Ta4AlGe (I422)

Ta4AlGe was modelled from Ta4AlSi (I422; itself a constructed crystal) by replacing Si by Ge.

Our DFT code relaxed the cell in r2SCAN, with our DFT code's soft PAW datasets, plane waves to 500 eV, Gaussian smearing of 0.1 eV. A copy was also relaxed with the hybrid HSE06 (our DFT code).

Computing times, on virtual CPUs of a shared AMD EPYC server
Method | k-points | One run
r2SCAN (our DFT code) | 9×9×9 | 56 s on 1 CPU
rSCAN (VASP) | 9×9×9 | not given
HSE06 (our DFT code) | 7×7×7 | 48 s on 4 CPUs
One run is the wall time to compute the 6-atom cell from scratch, at fixed geometry with those k-points, plus any analysis of its bands, orbitals and charges, which differs between methods.

The plasma energy is the unscreened one, from the bands' slopes on the Fermi surface, which was sampled on a fine grid of its own, and not on the k-mesh. It is not the plasmon's energy, which is shifted by transitions between bands. Among metals that have been measured, Drude fits to optical data mostly come within 10% of such values for simple and noble metals. They are up to about 40% lower for transition metals and their compounds, and lower still for strongly correlated ones. The mean over directions is a root mean square, and can be far from the value in any one direction: here the values in the basal plane and along c differ by a factor of up to 1.8. Spin-orbit coupling can matter with Ta: in tests on metals with 5d elements, it lowered the plasma energy by 5% typically and 17% at most. The resistivity is only the part that phonons cause in a perfect, ordered crystal, by the Boltzmann equation with harmonic phonons and no thermal expansion. In tests, half of 74 compounds measured 1.1 to 2 times r2SCAN's value, or 1.2 to 2.1 times PBEsol's, in part from their defects. A quarter measured more, carbides often several times as much, and a few about a third less than was computed. Spin-orbit coupling is left out, and can matter with Ta: in tests with Ta, W, Re, Ir and Pt, leaving it out put the resistivity 4 to 36% low. The mean over directions is the inverse of the mean conductivity, and is near a polycrystal's value. HSE06 tends to make a metal's bands too wide and its moments too large, so a GGA is often nearer to measurement.

The crystal is tetragonal (I422). Its primitive cell in JSON:
{"lattice_angstrom": [[-3.1415, 3.1415, 2.56], [3.1415, -3.1415, 2.56], [3.1415, 3.1415, -2.56]], "species": ["Al", "Ge", "Ta", "Ta", "Ta", "Ta"], "fractional": [[0.0, 0.0, 0.0], [0.5, 0.5, 0.0], [0.9088, 0.4088, 0.8176], [0.4088, 0.5912, 0.5], [0.5912, 0.0912, 0.1824], [0.0912, 0.9088, 0.5]]}

At 0 K, r2SCAN finds no imaginary vibration in a supercell of 48 atoms.

Property | r2SCAN | HSE06
Formation energy (eV/atom) | −0.309 | −0.365
Volume per atom (Å³) | 16.84 | 16.82
Resistivity from phonons at 300 K (mean over directions), in μΩ cm | 53.3 | n/a
Drude plasma energy (mean over directions), in eV | 3.59 | n/a

It has no band gap in r2SCAN, and the states at the Fermi level are mainly Ta d. It has none in HSE06 either. VdW-DF2 in the program VASP disagrees on the formation energy, giving −0.146 eV/atom.